Relaxed structures: amorphous SiO2/HfO2 with an oxide layer of 75% Tb and 25% W

Each slab has the added oxide between SiO2 below and HfO2 above. Learned potentials melted, quenched and relaxed it. DFT then relaxed only its middle, for up to 12 steps.

A slab (Hf24O111Si24Tb6W2), relaxed in r2SCAN:
167
Lattice="10.5 0 0 0 10.5 0 0 0 29" pbc="T T F"
O 7.008 1.477 5.006
O 7.602 4.289 5.039
O 7.91 9.407 5.091
O 3.692 1.853 5.206
O 3.615 4.779 5.307
O 8.846 6.849 5.264
O 2.352 7.379 5.382
O 5.194 10.15 5.41
O 0.074 8.82 5.614
O 2.514 9.981 5.708
Si 6.789 10.482 5.65
Si 7.038 2.917 5.776
Si 9.007 8.393 5.817
Si 7.943 5.652 5.911
Si 3.836 0.393 5.96
Si 3.943 3.288 5.961
Si 2.973 6.073 6.129
Si 1.629 8.667 6.103
O 6.534 6.389 6.224
O 5.534 3.272 6.316
O 8.116 2.613 6.942
O 1.665 5.462 6.88
O 4.109 6.675 7.135
O 2.869 3.189 7.19
O 8.678 5.124 7.275
O 6.96 10.434 7.271
O 8.649 8.45 7.415
O 0.127 3.354 7.494
O 3.984 0.674 7.566
Si 5.672 6.67 7.555
Si 1.584 4.051 7.658
O 1.655 8.47 7.729
Si 9.042 3.619 7.79
Si 7.398 9.168 8.191
O 6.181 8.06 8.251
O 5.913 5.393 8.523
Si 3.765 1.69 8.853
O 4.572 3.099 8.95
O 2.152 1.412 9.214
O 1.872 4.287 9.232
Si 1.744 8.298 9.294
O 8.733 3.746 9.378
O 7.752 9.706 9.646
Si 5.376 4.314 9.682
O 2.167 6.828 9.711
O 10.345 5.755 9.888
O 0.318 8.794 9.946
O 2.87 9.298 9.869
Si 1.421 5.49 10.226
O 4.168 0.916 10.306
Si 2.622 0.327 10.364
Si 9.071 4.953 10.445
O 6.379 3.415 10.675
O 4.527 5.279 10.66
O 7.929 6.112 10.737
Si 7.801 9.956 11.225
Si 0.259 9.496 11.396
O 1.489 0.073 11.52
O 7.043 0.845 11.581
O 9.341 10.205 11.691
O 1.667 5.221 11.761
Si 6.522 2.353 11.913
O 9.415 4.245 11.852
O 7.365 8.543 11.956
Si 7.506 6.896 12.114
Si 4.531 5.936 12.153
O 2.462 2.323 12.436
O 3.741 7.294 12.351
O 6.109 6.222 12.598
O 0.539 8.436 12.579
O 5.133 2.216 12.755
O 7.34 3.096 13.132
Si 3.658 1.622 13.206
O 4.088 4.769 13.193
O 3.721 0.054 13.313
O 8.589 6.584 13.296
Tb 2.627 8.731 13.382
Tb 1.986 4.121 13.503
Hf 8.937 4.348 13.732
O 10.007 2.405 14.386
Tb 9.789 8.366 14.396
Tb 5.596 3.809 14.521
O 0.061 5.104 14.599
O 3.608 2.434 14.698
O 0.976 10.233 14.973
O 7.548 4.802 15.195
O 1.346 7.517 15.242
O 8.92 10.35 15.179
O 3.9 8.52 15.329
O 4.519 5.72 15.462
W 10.204 1.053 15.559
O 6.648 7.613 15.773
W 4.93 7.276 16.093
O 2.158 4.442 16.199
Hf 0.745 5.87 16.323
O 9.33 7.385 16.327
O 1.417 1.696 16.614
Hf 3.191 2.655 16.65
O 5.284 3.097 16.681
Hf 7.859 6.062 16.706
Tb 2.121 9.18 16.807
O 9.495 1.824 17.081
O 9.426 4.997 17.416
O 3.635 0.605 17.496
O 0.254 10.097 17.547
O 6.095 5.556 17.628
O 4.405 7.558 17.823
O 1.06 7.294 17.877
Tb 9.218 8.695 18.287
Hf 0.547 1.338 18.489
O 3.629 3.509 18.527
Hf 5.635 3.808 18.523
O 7.569 7.28 18.606
O 0.747 3.446 18.673
O 7.803 10.352 18.771
O 7.479 3.107 19.047
Hf 9.39 4.001 19.168
O 2.571 9.142 19.154
Hf 5.773 7.185 19.337
Hf 3.814 0.213 19.406
O 2.189 1.531 19.693
Hf 1.571 7.525 19.76
O 5.387 1.714 19.915
O 9.638 1.902 19.946
Hf 2.288 3.795 19.909
O 2.332 5.686 19.873
Hf 7.554 1.19 19.984
O 5.27 5.378 20.024
O 5.138 9.038 20.012
O 10.117 5.514 20.096
O 10.441 8.742 20.068
O 3.559 3.725 21.646
O 8.809 3.714 21.647
O 3.558 7.233 21.65
O 3.559 0.231 21.653
O 8.808 0.213 21.652
O 8.809 7.217 21.651
O 0.838 0.224 21.849
O 6.088 0.222 21.846
O 0.838 3.721 21.848
O 6.088 3.722 21.842
O 0.836 7.226 21.85
O 6.088 7.225 21.844
Hf 4.973 1.972 22.131
Hf 10.224 1.971 22.134
Hf 4.976 5.473 22.128
Hf 10.226 5.471 22.133
Hf 4.971 8.974 22.135
Hf 10.222 8.973 22.137
Hf 2.308 0.227 23.24
Hf 7.557 0.217 23.237
Hf 2.313 3.724 23.235
Hf 7.561 3.716 23.232
Hf 2.311 7.227 23.237
Hf 7.559 7.217 23.235
O 3.606 1.98 23.608
O 8.853 1.965 23.605
O 3.609 5.477 23.601
O 8.858 5.461 23.605
O 3.604 8.978 23.61
O 8.853 8.962 23.611
O 1.163 1.976 23.665
O 6.412 1.97 23.659
O 1.168 5.476 23.659
O 6.415 5.47 23.656
O 1.161 8.979 23.666
O 6.411 8.97 23.663

A slab (Hf24O111Si24Tb6W2), relaxed in r2SCAN:
167
Lattice="10.5 0 0 0 10.5 0 0 0 30" pbc="T T F"
O 0.666 5.363 5.388
O 9.705 2.914 5.47
O 4.953 0.424 5.828
O 2.442 7.147 5.757
O 10.183 0.298 5.897
O 7.594 1.298 5.908
O 0.193 8.203 5.994
O 2.316 9.972 5.994
Si 9.18 1.547 6.246
Si 10.303 4.247 6.203
O 4.221 5.457 6.236
Si 0.956 6.766 6.211
O 5.508 2.968 6.363
Si 6.073 1.426 6.51
O 6.653 5.391 6.501
O 4.506 8.368 6.456
Si 0.749 9.684 6.46
Si 3.874 9.891 6.531
O 9.153 5.271 6.662
Si 3.725 6.947 6.693
Si 5.353 4.503 6.88
O 0.578 3.699 7.524
Si 7.882 5.614 7.507
O 9.308 1.839 7.845
O 0.909 6.389 7.81
O 6.154 0.969 8.076
O 0.769 9.697 8.093
O 3.804 10.355 8.095
O 7.91 7.113 8.157
O 3.369 6.848 8.29
O 5.13 4.514 8.502
Si 10.492 2.656 8.62
O 7.689 4.542 8.728
Si 4.909 0.551 9.045
O 1.204 1.643 8.998
Si 2.011 6.292 8.996
Si 0.7 0.135 9.416
Si 6.314 4.747 9.581
O 4.344 1.911 9.728
O 2.277 4.833 9.696
O 9.609 0.073 9.817
Si 7.726 7.127 9.797
O 9.901 3.3 9.958
O 6.333 6.305 10.099
O 1.465 7.214 10.226
O 5.485 10.123 10.231
O 7.894 8.631 10.318
O 8.828 6.293 10.639
O 6.224 3.624 10.717
O 1.479 10.275 10.798
Si 4.944 2.674 11.033
Si 8.777 9.824 10.957
Si 2.457 4.388 11.268
Si 10.217 3.102 11.54
O 3.837 3.655 11.624
Si 6.006 0.054 11.711
O 1.31 3.362 11.719
O 7.642 0.159 11.776
Si 1.487 7.003 11.851
O 5.423 1.522 12.055
O 9.861 9.41 12.128
O 9.724 1.788 12.231
O 2.441 5.744 12.155
Si 9.137 5.953 12.187
O 9.467 4.344 12.3
Si 1.011 9.749 12.282
O 0.043 6.679 12.496
O 1.897 8.408 12.515
O 5.534 9.445 12.722
O 8.09 6.12 13.376
O 1.086 0.119 13.624
O 4.721 7.041 13.613
Tb 9.132 0.58 13.964
O 6.693 3.653 14.05
Si 5.137 8.527 13.971
O 7.041 1.08 14.638
Tb 8.996 4.223 14.648
Tb 6.109 5.783 14.649
O 4.388 1.73 14.728
O 6.576 8.251 14.861
O 4.043 9.249 14.893
O 9.679 2.213 15.188
W 5.967 2.402 15.188
Tb 2.645 0.56 15.254
O 4.809 4.266 15.846
O 8.724 9.671 15.798
O 2.14 2.572 16.151
O 10.436 4.585 16.164
O 7.655 4.834 16.246
W 7.534 8.598 16.483
O 2.756 6.209 16.77
O 8.528 7.182 16.83
Tb 3.929 8.014 16.798
O 6.313 2.515 16.949
Hf 0.229 2.62 16.894
O 5.757 6.637 16.899
Hf 2.944 4.319 17.012
O 6.055 9.624 17.062
O 2.787 10.031 17.126
O 0 0.76 17.565
Hf 6.114 4.725 17.575
Tb 9.394 5.341 17.946
O 1.416 3.891 18.341
O 9.526 3.138 18.469
O 4.334 4.019 18.506
O 7.953 9.001 18.573
O 4.351 8.846 18.864
O 7.533 4.618 18.955
Hf 6.135 10.284 18.995
O 0.876 9.329 19.05
Hf 2.725 10.332 19.083
Hf 9.569 0.057 19.154
O 7.638 1.084 19.273
O 4.624 1.006 19.365
O 9.648 6.826 19.717
O 2.255 1.616 19.793
O 2.523 6.765 19.975
Hf 8.095 2.969 20.101
O 6.106 6.777 20.09
Hf 4.207 2.846 20.211
Hf 0.826 3.047 20.154
Hf 0.853 7.822 20.321
Hf 7.855 7.756 20.305
O 9.925 1.512 20.4
Hf 4.276 7.59 20.402
O 6.089 3.406 20.703
O 6.283 9.281 20.731
O 2.621 3.944 20.83
O 9.658 4.12 20.822
O 2.725 9.192 20.82
O 9.499 9.165 20.787
O 0.879 2.765 22.413
O 4.382 2.763 22.409
O 7.881 2.767 22.408
O 0.888 8.016 22.395
O 4.382 8.014 22.406
O 7.881 8.017 22.399
O 0.885 0.046 22.592
O 4.386 0.042 22.605
O 7.883 0.044 22.599
O 0.887 5.291 22.598
O 4.385 5.29 22.599
O 7.885 5.294 22.596
Hf 2.635 4.175 22.892
Hf 6.135 4.177 22.887
Hf 9.634 4.179 22.893
Hf 2.634 9.428 22.884
Hf 6.135 9.428 22.889
Hf 9.635 9.431 22.878
Hf 0.884 1.51 23.993
Hf 4.386 1.514 23.994
Hf 7.885 1.515 23.992
Hf 0.888 6.768 23.982
Hf 4.386 6.761 23.989
Hf 7.886 6.766 23.984
O 9.636 8.062 24.349
O 2.631 0.365 24.413
O 6.137 0.365 24.42
O 9.637 0.367 24.41
O 2.634 2.807 24.368
O 6.133 2.808 24.363
O 9.628 2.811 24.37
O 2.637 5.617 24.414
O 6.136 5.615 24.412
O 9.637 5.622 24.412
O 2.629 8.059 24.359
O 6.138 8.057 24.361

A slab (Hf24O111Si24Tb6W2), relaxed in r2SCAN:
167
Lattice="10.5 0 0 0 10.5 0 0 0 30" pbc="T T F"
O 9.567 7.525 5.324
O 6.724 8.22 5.303
O 1.742 6.793 5.78
O 4.538 7.1 5.824
Si 8.147 7.855 6.092
Si 5.357 8.448 6.241
Si 0.199 6.823 6.303
O 7.968 3.675 6.473
O 10.166 5.298 6.552
Si 3.17 6.574 6.552
O 4.016 9.436 6.583
O 6.979 1.038 6.765
O 5.403 3.307 6.753
O 3.407 5.007 6.804
O 7.877 6.436 6.937
O 8.493 9.266 6.874
Si 6.842 2.643 7.101
Si 8.683 5.002 7.158
O 6.141 8.973 7.598
Si 7.304 10.127 7.586
Si 4.506 4.257 7.72
O 0.11 7.643 7.705
O 3.148 7.397 7.957
Si 3.329 9.028 8.032
O 1.824 9.548 8.281
O 5.345 5.358 8.633
O 6.963 2.756 8.711
O 3.683 3.305 8.731
O 8.854 4.557 8.732
Si 0.592 8.653 8.868
O 7.638 0.006 9.113
O 4.172 9.455 9.348
O 9.391 1.949 9.358
O 10.077 9.801 9.352
Si 8.31 3.189 9.513
Si 9.037 0.393 9.839
Si 3.319 3.801 10.25
Si 5.584 5.819 10.203
O 5.39 7.425 10.347
O 0.513 8.008 10.412
O 1.922 4.596 10.586
Si 4.645 8.817 10.745
O 4.445 4.806 10.871
O 6.976 5.577 10.931
O 3.163 2.438 11.135
O 7.962 3.071 11.059
O 9.104 10.19 11.387
O 3.288 8.225 11.452
Si 10.253 8.935 11.581
O 5.321 9.953 11.652
Si 1.342 4.919 12.08
O 10.281 4.783 12.171
Tb 8.136 4.662 12.422
O 0.975 9.675 12.4
O 9.643 7.842 12.648
Si 3.11 2.563 12.748
O 1.911 6.339 12.691
Si 3.088 7.447 12.817
Tb 5.997 1.043 12.978
O 4.478 6.46 13.095
O 2.034 3.77 13.178
O 4.588 2.731 13.288
O 2.463 1.196 13.394
O 10.322 1.288 13.406
Si 1.121 0.318 13.499
O 7.808 2.397 13.651
O 3.157 8.444 14.067
O 6.559 9.64 14.119
Si 9.681 7.329 14.194
Si 9.07 1.727 14.316
O 9.11 5.834 14.409
O 6.526 4.853 14.515
W 4.967 5.733 14.672
O 0.651 7.553 14.91
O 8.687 8.295 15.021
O 1.127 10.253 15.058
O 5.227 1.007 15.239
Si 7.686 9.507 15.23
O 8.629 0.414 15.283
O 3.529 4.959 15.369
O 9.735 2.705 15.459
Tb 4.609 9.309 15.493
O 5.32 7.096 15.713
Tb 1.537 3.853 15.793
Si 1.232 8.755 15.834
Tb 8.399 4.519 16.035
O 2.663 8.607 16.598
O 6.932 9.286 16.65
O 10.477 4.851 16.849
O 0.088 9.103 16.949
Tb 10.227 0.853 16.972
Hf 5.175 1.74 16.985
O 6.622 3.306 17.05
O 3.573 3.191 17.229
O 4.014 0.126 17.474
O 0.995 2.541 17.538
O 6.312 0.642 18.417
O 8.803 2.577 18.51
O 8.511 5.088 18.513
O 2.001 4.963 18.601
O 5.022 5.239 18.637
O 8.713 7.845 18.618
O 5.164 8.295 18.639
Hf 3.232 9.092 18.599
O 8.965 10.412 18.605
Hf 10.417 3.888 18.662
O 1.611 7.752 18.711
Hf 7.07 9.114 18.681
O 1.492 10.397 18.666
W 3.584 4.01 18.883
Hf 7.047 3.676 19.012
Hf 10.436 8.873 19.021
O 5.115 2.786 19.231
O 2.793 2.71 19.919
Hf 8.63 6.423 20.127
Hf 5.491 1.039 20.211
Hf 1.677 1.093 20.229
Hf 8.841 1.198 20.175
O 0.075 2.286 20.207
Hf 1.71 6.419 20.195
Hf 5.166 6.656 20.171
O 6.947 7.588 20.298
O 3.417 7.641 20.366
O 3.611 10.489 20.423
O 7.165 2.301 20.533
O 0.013 4.986 20.451
O 10.418 7.469 20.525
O 6.965 5.05 20.611
O 3.549 5.071 20.642
O 7.046 10.21 20.609
O 10.475 10.24 20.696
O 1.76 0.908 22.294
O 5.272 0.91 22.291
O 8.765 0.915 22.291
O 1.769 6.158 22.286
O 5.264 6.16 22.289
O 8.764 6.163 22.286
O 1.766 3.628 22.482
O 5.265 3.631 22.479
O 8.765 3.636 22.486
O 1.763 8.881 22.484
O 5.265 8.882 22.488
O 8.764 8.886 22.483
Hf 0.017 4.747 22.769
Hf 3.515 4.747 22.77
Hf 7.014 4.749 22.769
Hf 0.014 10.001 22.775
Hf 3.514 9.995 22.774
Hf 7.015 10.001 22.776
Hf 1.764 2.162 23.877
Hf 5.266 2.163 23.873
Hf 8.765 2.163 23.878
Hf 1.764 7.408 23.872
Hf 5.264 7.41 23.875
Hf 8.764 7.413 23.871
O 3.517 0.866 24.244
O 0.017 6.117 24.241
O 3.515 6.114 24.244
O 7.014 6.117 24.243
O 0.012 0.867 24.252
O 7.019 0.868 24.252
O 0.016 3.31 24.301
O 3.516 3.308 24.299
O 7.012 3.311 24.298
O 0.013 8.558 24.299
O 3.511 8.557 24.303
O 7.015 8.559 24.301

A slab (Hf24O111Si24Tb6W2), relaxed in r2SCAN:
167
Lattice="10.5 0 0 0 10.5 0 0 0 30" pbc="T T F"
O 8.241 4.316 5.361
O 5.349 4.508 5.494
O 0.232 5.026 5.48
O 10.277 2.437 5.883
O 2.716 5.594 5.894
O 0.695 7.567 5.951
Si 9.689 3.949 6.066
O 0.072 10.287 6.129
Si 6.854 4.629 6.176
O 8.18 1.117 6.323
Si 1.188 6.043 6.298
O 2.595 9.152 6.31
Si 3.985 4.705 6.419
O 5.634 1.477 6.543
Si 0.996 9.025 6.617
Si 9.772 1.103 6.681
O 3.477 3.138 6.658
O 6.851 6.189 6.685
O 5.046 8.304 7.122
Si 7.044 1.832 7.238
O 6.988 3.467 7.327
Si 4.295 1.884 7.355
Si 3.743 9.258 7.459
Si 5.669 6.847 7.625
O 3.729 0.395 7.672
O 9.613 4.097 7.694
O 4.532 5.652 7.67
O 0.929 5.877 7.909
O 0.747 9.041 8.228
O 9.845 1.242 8.332
O 7.288 1.22 8.734
O 4.702 2.615 8.739
Si 10.188 5.199 8.732
O 3.22 8.6 8.852
O 8.946 6.193 9.017
O 6.398 7.083 9.05
O 1.379 2.669 9.234
Si 0.521 1.335 9.528
Si 1.779 9.118 9.458
O 1.675 0.21 9.709
Si 7.658 6.59 9.967
O 3.151 4.261 10.123
O 0.363 4.795 10.139
Si 4.295 3.098 10.229
Si 7.479 1.255 10.284
Si 1.627 3.816 10.374
O 8.026 2.748 10.632
O 8.336 10.471 10.748
O 1.373 8.333 10.777
O 5.532 3.83 10.927
O 7.559 5.31 10.931
O 6.094 1.112 11.042
O 10.473 1.477 11.074
O 7.546 7.78 11.094
O 3.78 1.861 11.179
Si 7.07 3.858 11.335
O 5.249 9.238 11.668
O 1.614 3.283 11.908
W 4.681 0.466 12.153
Si 0.64 8.188 12.222
Si 6.484 8.263 12.23
Si 8.612 10.147 12.312
Si 0.525 2.213 12.437
O 9.95 9.298 12.373
O 0.325 6.664 12.521
O 7.22 3.527 12.929
O 3.143 0.014 12.95
O 9.874 3.216 13.035
O 8.51 1.052 13.102
O 7.422 9.315 13.103
O 5.837 7.264 13.265
Si 8.441 2.626 13.504
O 1.575 8.562 13.505
O 5.538 0.793 13.633
O 0.914 1.3 13.723
O 3.371 5.436 14.38
Tb 1.257 6.452 14.455
Hf 2.078 10.156 14.722
O 9.535 6.006 14.886
O 8.484 2.677 15.08
Tb 5.407 6.221 15.118
Tb 6.006 9.681 15.369
O 3.723 2.842 15.508
Si 3.098 4.31 15.547
O 3.838 10.086 15.649
Tb 0.216 2.483 15.745
O 1.469 4.347 15.693
O 7.381 7.597 15.699
O 1.86 8.211 15.969
O 6.996 5.054 16.115
O 1.608 0.885 16.245
W 8.501 6.266 16.259
O 4.914 7.888 16.433
O 6.059 0.873 16.661
Tb 7.192 2.786 16.821
O 3.941 5.083 16.779
Tb 3.823 1.366 17.132
O 9.555 7.482 17.243
O 9.311 1.724 17.302
O 9.23 4.719 17.268
Hf 3.234 8.254 17.317
O 5.253 3.127 18.421
O 2.592 3.031 18.548
O 3.133 9.913 18.476
O 2.89 6.641 18.638
Hf 3.864 4.595 18.71
O 7.803 6.472 18.825
O 7.826 2.983 18.96
O 8.419 9.93 18.995
Hf 9.324 8.051 19.135
Hf 9.319 1.363 19.19
Hf 9.078 4.736 19.233
O 0.706 8.558 19.645
O 0.682 0.889 19.744
O 10.294 3.241 19.81
O 10.344 6.201 19.794
O 5.721 8.352 19.991
O 5.662 1.077 20.137
O 5.325 5.003 20.137
Hf 2.119 9.998 20.188
Hf 1.661 2.767 20.287
Hf 6.349 2.946 20.266
Hf 1.728 6.704 20.288
Hf 6.567 6.606 20.405
Hf 6.805 9.996 20.361
O 2.547 4.736 20.6
O 2.911 1.268 20.875
O 8.096 1.261 20.872
O 7.855 4.765 20.869
O 8.153 8.136 20.87
O 2.891 8.239 20.908
O 1.605 2.998 22.473
O 6.855 2.992 22.473
O 1.604 6.493 22.472
O 6.854 6.496 22.472
O 1.603 9.992 22.471
O 6.853 9.994 22.474
O 4.133 2.993 22.67
O 9.384 2.993 22.669
O 4.133 6.495 22.668
O 9.382 6.489 22.669
O 4.134 9.994 22.669
O 9.38 9.992 22.669
Hf 3.021 1.243 22.953
Hf 8.269 1.243 22.955
Hf 3.019 4.744 22.956
Hf 8.269 4.741 22.956
Hf 3.019 8.245 22.954
Hf 8.268 8.24 22.955
Hf 0.357 2.992 24.059
Hf 5.607 2.993 24.059
Hf 0.356 6.49 24.059
Hf 5.605 6.494 24.058
Hf 0.355 9.991 24.056
Hf 5.607 9.993 24.06
O 1.653 1.245 24.424
O 6.904 1.246 24.43
O 1.653 4.746 24.431
O 6.901 4.744 24.427
O 1.654 8.243 24.429
O 6.904 8.243 24.431
O 4.461 1.243 24.484
O 9.712 1.243 24.482
O 4.46 4.745 24.483
O 9.71 4.741 24.485
O 4.462 8.246 24.482
O 9.712 8.241 24.479

A slab (Hf24O111Si24Tb6W2), relaxed in r2SCAN:
167
Lattice="10.5 0 0 0 10.5 0 0 0 30" pbc="T T F"
O 6.974 1.133 5.401
O 1.548 0.157 5.625
O 4.211 0.313 5.582
O 9.504 0.503 5.591
O 8.792 3.213 5.591
Si 8.408 1.641 5.99
O 10.424 8.464 6.119
O 9.564 5.928 6.239
Si 5.689 0.572 6.252
Si 2.854 0.858 6.297
Si 0.152 10.073 6.285
O 3.076 2.492 6.372
Si 8.686 4.574 6.536
O 7.142 5.053 6.518
O 6.045 9.573 6.746
Si 9.586 7.378 7.016
O 4.683 4.481 7.135
O 8.088 7.968 7.115
O 5.433 1.809 7.288
Si 4.251 2.934 7.434
O 8.391 1.663 7.624
Si 5.97 5.375 7.581
O 5.741 6.997 7.66
Si 6.633 8.383 7.659
O 2.651 0.529 7.907
O 0.215 10.229 7.92
O 0.504 2.255 7.963
O 9.149 4.119 8.03
Si 9.465 2.589 8.426
Si 1.196 0.878 8.541
O 10.138 7.206 8.549
O 3.826 2.789 8.974
O 6.43 4.784 9.017
O 6.766 9.087 9.101
O 1.601 5.879 9.745
Si 0.615 7.128 9.794
O 1.723 1.297 10.044
O 9.248 2.359 10.011
O 1.092 8.669 10.175
Si 3.081 2.233 10.313
O 9.109 9.773 10.267
Si 5.676 5.214 10.43
O 4.104 5.637 10.357
Si 7.469 9.676 10.426
O 6.658 0.514 10.807
Si 2.609 5.217 10.907
O 6.52 6.518 10.858
O 2.638 3.606 11.042
O 9.994 7.224 11.082
Si 10.231 8.932 11.087
O 4.144 1.371 11.179
Si 9.501 2.742 11.579
O 5.801 4.107 11.572
O 7.423 8.706 11.714
O 0.123 3.841 11.773
Si 5.503 0.879 11.916
O 2.022 5.933 12.233
Si 6.937 7.27 12.207
O 8.234 3.559 12.278
O 9.717 1.387 12.42
O 10.475 9.413 12.581
Tb 9.908 5.624 12.7
Si 6.674 3.507 12.814
O 5.201 10.045 12.78
O 6.145 1.984 12.883
O 7.954 6.502 13.153
O 5.643 7.463 13.207
Si 9.789 0.153 13.463
Si 5.077 8.886 13.868
O 8.403 10.236 14.085
O 6.581 4.281 14.197
Tb 2.277 6.831 14.196
O 3.588 8.52 14.291
O 0.367 0.506 14.639
O 3.854 1.326 14.584
O 0.13 6.437 14.6
O 3.634 5.248 14.818
Tb 6.438 6.213 15.177
O 5.833 8.929 15.315
O 6.525 1.396 15.577
W 4.837 1.715 15.934
Si 0.703 10.206 16.046
O 1.871 9.122 16.068
Tb 7.758 9.982 16.122
O 8.148 7.159 16.227
O 9.91 9.229 16.356
O 4.555 3.415 16.477
O 1.779 3.809 16.474
O 2.114 6.486 16.529
Hf 10.077 7.071 16.473
W 3.147 4.949 16.576
Tb 3.86 8.627 16.694
Tb 10.156 2.934 16.766
O 4.915 6.333 16.798
O 1.089 0.989 17
O 4.493 0.393 17.202
O 8.81 1.2 17.198
O 9.607 5.167 17.344
O 3.51 4.9 18.449
O 9.97 7.514 18.558
O 6.861 10.143 18.646
O 6.793 4.869 18.652
O 3.81 7.729 18.667
O 10.434 2.569 18.82
O 6.826 7.41 18.787
O 3.371 2.237 18.891
Hf 5.147 6.145 18.949
Hf 8.43 6.104 18.874
Hf 1.589 1.124 18.989
O 6.723 2.111 18.96
Hf 8.518 0.89 19.181
Hf 5.041 0.887 19.253
O 2.954 10.22 19.312
O 0.063 10.356 19.38
Hf 6.819 3.566 20.31
Hf 3.308 3.66 20.325
O 8.733 4.692 20.278
Hf 10.197 8.585 20.285
Hf 6.825 8.752 20.305
O 1.587 4.709 20.407
Hf 3.414 8.611 20.381
Hf 10.464 3.66 20.5
O 5.055 4.702 20.487
O 8.496 9.848 20.565
O 5.132 9.903 20.581
O 1.541 2.119 20.832
O 8.579 2.188 20.802
O 5.099 7.344 20.81
O 8.554 7.315 20.756
O 1.551 7.853 20.772
O 5.051 2.187 20.855
O 3.314 3.324 22.482
O 6.826 3.322 22.484
O 10.322 3.324 22.485
O 3.318 8.571 22.477
O 6.826 8.571 22.478
O 10.321 8.572 22.477
O 3.317 0.795 22.676
O 6.822 0.794 22.674
O 10.319 0.795 22.679
O 3.32 6.043 22.677
O 6.819 6.042 22.673
O 10.318 6.043 22.677
Hf 1.568 1.91 22.968
Hf 5.069 1.908 22.961
Hf 8.571 1.912 22.966
Hf 1.568 7.158 22.959
Hf 5.07 7.158 22.962
Hf 8.569 7.16 22.959
Hf 3.318 4.572 24.068
Hf 6.819 4.574 24.067
Hf 10.318 4.573 24.07
Hf 3.318 9.819 24.063
Hf 6.821 9.823 24.063
Hf 10.319 9.82 24.065
O 1.571 3.276 24.444
O 5.066 3.277 24.432
O 8.574 3.277 24.443
O 1.571 8.523 24.433
O 5.07 8.526 24.432
O 8.572 8.526 24.435
O 1.568 0.466 24.494
O 5.07 0.467 24.486
O 8.569 0.469 24.493
O 1.568 5.719 24.491
O 5.071 5.72 24.494
O 8.565 5.721 24.491
